Relaxed structures from a DFT study of Mo(cyclo[CCHCHCHCH]) adsorbed on Mo(110)

They can include metastable forms and reference structures, such as a clean host or a free molecule. Learned potentials proposed many of the starting structures, and made any amorphous part.

A slab (C5H4Mo65), relaxed in rev-vdW-DF2 with the first 32 atoms held:
74
Lattice="10.9074 0 0 -3.6358 10.2836 0 0 0 22.5" pbc="T T F"
Mo 0 0 6
Mo 2.727 0 6
Mo 5.454 0 6
Mo 8.181 0 6
Mo -0.909 2.571 6
Mo 1.818 2.571 6
Mo 4.545 2.571 6
Mo 7.272 2.571 6
Mo -1.818 5.142 6
Mo 0.909 5.142 6
Mo 3.636 5.142 6
Mo 6.363 5.142 6
Mo -2.727 7.713 6
Mo 0 7.713 6
Mo 2.727 7.713 6
Mo 5.454 7.713 6
Mo 0.909 1.285 8.226
Mo 3.636 1.285 8.226
Mo 6.363 1.285 8.226
Mo 9.089 1.285 8.226
Mo 0 3.856 8.226
Mo 2.727 3.856 8.226
Mo 5.454 3.856 8.226
Mo 8.181 3.856 8.226
Mo -0.909 6.427 8.226
Mo 1.818 6.427 8.226
Mo 4.545 6.427 8.226
Mo 7.272 6.427 8.226
Mo -1.818 8.998 8.226
Mo 0.909 8.998 8.226
Mo 3.636 8.998 8.226
Mo 6.363 8.998 8.226
Mo 9.979 2.555 10.442
Mo 6.382 5.158 10.432
Mo 2.732 7.737 10.437
Mo -0.92 10.266 10.432
Mo 5.449 0.009 10.468
Mo 8.163 0.011 10.483
Mo 1.8 2.554 10.453
Mo 4.551 2.58 10.458
Mo 7.258 2.573 10.475
Mo 0.925 5.133 10.459
Mo 9.088 5.131 10.472
Mo 3.65 5.162 10.459
Mo -2.722 7.712 10.462
Mo 0.011 7.716 10.474
Mo 5.454 7.718 10.478
Mo 7.264 10.281 10.476
Mo 3.632 1.248 12.607
Mo 0.912 1.279 12.62
Mo 9.08 1.326 12.598
Mo 5.448 3.802 12.643
Mo 8.166 3.875 12.621
Mo 4.562 6.449 12.591
Mo 7.278 6.416 12.614
Mo -0.968 6.455 12.638
Mo -1.816 8.967 12.607
Mo 0.895 8.977 12.621
Mo 3.596 8.999 12.599
Mo 6.369 9 12.593
Mo 6.375 1.297 12.687
Mo 2.765 3.84 12.697
Mo 0 3.879 12.674
Mo 1.811 6.416 12.679
Mo 1.133 4.973 14.531
C 2.724 2.2 14.701
C 5.029 2.738 14.747
C 4.222 3.983 14.726
C 4.063 1.616 14.785
C 2.781 3.666 14.853
H 1.833 1.636 15.017
H 4.616 4.919 15.13
H 5.943 2.694 15.348
H 4.258 0.713 15.368

A slab (C5H4Mo65), relaxed in rev-vdW-DF2 with the first 32 atoms held:
74
Lattice="10.9074 0 0 -3.6358 10.2836 0 0 0 22.5" pbc="T T F"
Mo 0 0 6
Mo 2.727 0 6
Mo 5.454 0 6
Mo 8.181 0 6
Mo -0.909 2.571 6
Mo 1.818 2.571 6
Mo 4.545 2.571 6
Mo 7.272 2.571 6
Mo -1.818 5.142 6
Mo 0.909 5.142 6
Mo 3.636 5.142 6
Mo 6.363 5.142 6
Mo -2.727 7.713 6
Mo 0 7.713 6
Mo 2.727 7.713 6
Mo 5.454 7.713 6
Mo 0.909 1.285 8.226
Mo 3.636 1.285 8.226
Mo 6.363 1.285 8.226
Mo 9.089 1.285 8.226
Mo 0 3.856 8.226
Mo 2.727 3.856 8.226
Mo 5.454 3.856 8.226
Mo 8.181 3.856 8.226
Mo -0.909 6.427 8.226
Mo 1.818 6.427 8.226
Mo 4.545 6.427 8.226
Mo 7.272 6.427 8.226
Mo -1.818 8.998 8.226
Mo 0.909 8.998 8.226
Mo 3.636 8.998 8.226
Mo 6.363 8.998 8.226
Mo 1.795 2.547 10.429
Mo 3.648 5.138 10.45
Mo 6.375 5.18 10.423
Mo 5.451 7.735 10.442
Mo 5.452 0.003 10.467
Mo 8.148 0.022 10.5
Mo 4.551 2.542 10.474
Mo -0.907 2.563 10.456
Mo 7.269 2.578 10.452
Mo -1.806 5.139 10.463
Mo 0.914 5.136 10.475
Mo -2.716 7.714 10.471
Mo 0.012 7.708 10.475
Mo 2.741 7.71 10.471
Mo -0.925 10.276 10.46
Mo 7.264 10.279 10.464
Mo 9.13 1.248 12.596
Mo 0.899 1.294 12.598
Mo 3.595 1.273 12.594
Mo 8.225 3.835 12.57
Mo -0.024 3.86 12.623
Mo 2.699 3.852 12.644
Mo 5.488 3.865 12.624
Mo -0.893 6.429 12.619
Mo 7.277 6.416 12.59
Mo -1.832 8.997 12.598
Mo 0.938 8.967 12.573
Mo 3.627 8.98 12.624
Mo 6.354 8.959 12.593
Mo 1.807 6.425 12.668
Mo 4.527 6.413 12.659
Mo 6.324 1.329 13.028
Mo 4.08 4.7 14.444
C 5.489 2.817 14.683
C 4.931 1.462 14.806
H 3.847 1.244 14.905
C 6.905 2.641 14.945
H 7.628 3.461 15.048
C 5.974 0.537 15.188
C 7.197 1.267 15.232
H 8.17 0.868 15.518
H 2.206 9.778 15.471

A slab (C5H4Mo65), relaxed in rev-vdW-DF2 with the first 32 atoms held:
74
Lattice="10.9074 0 0 -3.6358 10.2836 0 0 0 22.5" pbc="T T F"
Mo 0 0 6
Mo 2.727 0 6
Mo 5.454 0 6
Mo 8.181 0 6
Mo -0.909 2.571 6
Mo 1.818 2.571 6
Mo 4.545 2.571 6
Mo 7.272 2.571 6
Mo -1.818 5.142 6
Mo 0.909 5.142 6
Mo 3.636 5.142 6
Mo 6.363 5.142 6
Mo -2.727 7.713 6
Mo 0 7.713 6
Mo 2.727 7.713 6
Mo 5.454 7.713 6
Mo 0.909 1.285 8.226
Mo 3.636 1.285 8.226
Mo 6.363 1.285 8.226
Mo 9.089 1.285 8.226
Mo 0 3.856 8.226
Mo 2.727 3.856 8.226
Mo 5.454 3.856 8.226
Mo 8.181 3.856 8.226
Mo -0.909 6.427 8.226
Mo 1.818 6.427 8.226
Mo 4.545 6.427 8.226
Mo 7.272 6.427 8.226
Mo -1.818 8.998 8.226
Mo 0.909 8.998 8.226
Mo 3.636 8.998 8.226
Mo 6.363 8.998 8.226
Mo 5.472 0.037 10.427
Mo 6.353 5.141 10.449
Mo 2.738 7.744 10.439
Mo 2.742 0 10.453
Mo 8.196 0.004 10.47
Mo -0.903 2.559 10.462
Mo 1.812 2.575 10.476
Mo 4.523 2.594 10.472
Mo 7.266 2.577 10.473
Mo 0.916 5.145 10.47
Mo 9.09 5.105 10.451
Mo 3.631 5.156 10.463
Mo -0.012 7.705 10.452
Mo 5.456 7.713 10.461
Mo 8.182 7.69 10.454
Mo -3.619 10.275 10.475
Mo 0.921 1.221 12.597
Mo 3.618 1.275 12.618
Mo 6.356 1.277 12.585
Mo 9.076 1.264 12.589
Mo 5.435 3.87 12.61
Mo 8.139 3.853 12.566
Mo 4.552 6.417 12.592
Mo 7.246 6.436 12.599
Mo 0.95 9.035 12.601
Mo 3.67 8.984 12.611
Mo 6.356 8.987 12.624
Mo -0.007 3.78 12.712
Mo 2.729 3.896 12.717
Mo -0.947 6.441 12.683
Mo 1.818 6.443 12.67
Mo -1.828 8.951 12.688
Mo -0.062 7.981 14.495
C 1.795 5.253 14.647
C 0.43 5.923 14.608
C 1.515 3.803 14.763
C -0.552 4.854 14.836
C 0.103 3.599 14.999
H 2.246 3.08 15.147
H -1.583 5.037 15.143
H 2.584 5.691 15.269
H -0.335 2.703 15.433

A slab (C5H4Mo65), relaxed in rev-vdW-DF2 with the first 32 atoms held:
74
Lattice="10.9074 0 0 -3.6358 10.2836 0 0 0 22.5" pbc="T T F"
Mo 0 0 6
Mo 2.727 0 6
Mo 5.454 0 6
Mo 8.181 0 6
Mo -0.909 2.571 6
Mo 1.818 2.571 6
Mo 4.545 2.571 6
Mo 7.272 2.571 6
Mo -1.818 5.142 6
Mo 0.909 5.142 6
Mo 3.636 5.142 6
Mo 6.363 5.142 6
Mo -2.727 7.713 6
Mo 0 7.713 6
Mo 2.727 7.713 6
Mo 5.454 7.713 6
Mo 0.909 1.285 8.226
Mo 3.636 1.285 8.226
Mo 6.363 1.285 8.226
Mo 9.089 1.285 8.226
Mo 0 3.856 8.226
Mo 2.727 3.856 8.226
Mo 5.454 3.856 8.226
Mo 8.181 3.856 8.226
Mo -0.909 6.427 8.226
Mo 1.818 6.427 8.226
Mo 4.545 6.427 8.226
Mo 7.272 6.427 8.226
Mo -1.818 8.998 8.226
Mo 0.909 8.998 8.226
Mo 3.636 8.998 8.226
Mo 6.363 8.998 8.226
Mo 1.807 2.571 10.449
Mo 0.891 5.151 10.438
Mo 2.745 7.739 10.447
Mo 2.704 0.018 10.495
Mo 5.446 0.009 10.458
Mo 8.163 0.003 10.471
Mo 10.005 2.52 10.453
Mo 4.546 2.567 10.461
Mo 7.259 2.568 10.456
Mo 3.646 5.148 10.468
Mo 6.363 5.145 10.455
Mo 9.088 5.129 10.451
Mo -2.705 7.705 10.471
Mo 0.011 7.72 10.461
Mo 5.464 7.715 10.47
Mo 7.271 10.271 10.463
Mo 3.664 1.293 12.594
Mo 6.351 1.294 12.616
Mo 9.037 1.308 12.577
Mo -0.031 3.854 12.617
Mo 2.763 3.929 12.598
Mo 5.445 3.867 12.607
Mo 8.132 3.9 12.59
Mo 1.834 6.433 12.636
Mo 4.583 6.426 12.623
Mo 7.293 6.425 12.622
Mo -1.785 8.949 12.613
Mo 0.906 8.975 12.624
Mo 3.614 8.995 12.59
Mo 6.373 8.991 12.566
Mo -0.908 6.411 12.71
Mo 0.873 1.244 12.938
Mo 0.768 5.141 14.457
C 0.858 2.876 14.596
C 2.089 2.054 14.713
H 3.105 2.463 14.843
C -0.218 1.919 14.882
H 9.636 2.192 15.01
C 1.735 0.707 15.083
C 0.321 0.631 15.179
H -1.199 10.198 15.343
H 7.021 10.04 15.483

A slab (C5H4Mo65), relaxed in rev-vdW-DF2 with the first 32 atoms held:
74
Lattice="10.9074 0 0 -3.6358 10.2836 0 0 0 22.5" pbc="T T F"
Mo 0 0 6
Mo 2.727 0 6
Mo 5.454 0 6
Mo 8.181 0 6
Mo -0.909 2.571 6
Mo 1.818 2.571 6
Mo 4.545 2.571 6
Mo 7.272 2.571 6
Mo -1.818 5.142 6
Mo 0.909 5.142 6
Mo 3.636 5.142 6
Mo 6.363 5.142 6
Mo -2.727 7.713 6
Mo 0 7.713 6
Mo 2.727 7.713 6
Mo 5.454 7.713 6
Mo 0.909 1.285 8.226
Mo 3.636 1.285 8.226
Mo 6.363 1.285 8.226
Mo 9.089 1.285 8.226
Mo 0 3.856 8.226
Mo 2.727 3.856 8.226
Mo 5.454 3.856 8.226
Mo 8.181 3.856 8.226
Mo -0.909 6.427 8.226
Mo 1.818 6.427 8.226
Mo 4.545 6.427 8.226
Mo 7.272 6.427 8.226
Mo -1.818 8.998 8.226
Mo 0.909 8.998 8.226
Mo 3.636 8.998 8.226
Mo 6.363 8.998 8.226
Mo 9.989 2.538 10.441
Mo 0.883 5.14 10.428
Mo 9.081 5.111 10.443
Mo 0.036 7.735 10.432
Mo 5.457 7.729 10.441
Mo 8.173 7.715 10.444
Mo 0.009 0 10.461
Mo 2.732 0 10.465
Mo 5.464 0.006 10.469
Mo 8.178 0.015 10.457
Mo 1.822 2.565 10.483
Mo 4.551 2.572 10.46
Mo 7.262 2.573 10.46
Mo 3.622 5.136 10.484
Mo 6.346 5.158 10.489
Mo 2.763 7.715 10.467
Mo 0.939 1.272 12.631
Mo 3.668 1.27 12.625
Mo 6.371 1.277 12.609
Mo 9.094 1.291 12.579
Mo 2.808 3.795 12.639
Mo 5.496 3.828 12.617
Mo 8.193 3.873 12.626
Mo -0.988 6.521 12.592
Mo 0.905 8.977 12.614
Mo 3.613 8.955 12.639
Mo 6.411 8.971 12.58
Mo -1.836 9.068 12.633
Mo 0.007 3.832 12.661
Mo 1.769 6.34 12.683
Mo 7.258 6.445 12.652
Mo 4.58 6.459 12.78
Mo -0.198 5.433 14.511
C 2.141 7.71 14.596
C 2.919 5.52 14.684
C 3.655 7.75 14.673
C 1.697 6.316 14.822
C 4.115 6.358 14.881
H 2.935 4.452 14.975
H 1.541 8.547 14.995
H 4.164 8.544 15.233
H 4.9 6.098 15.594
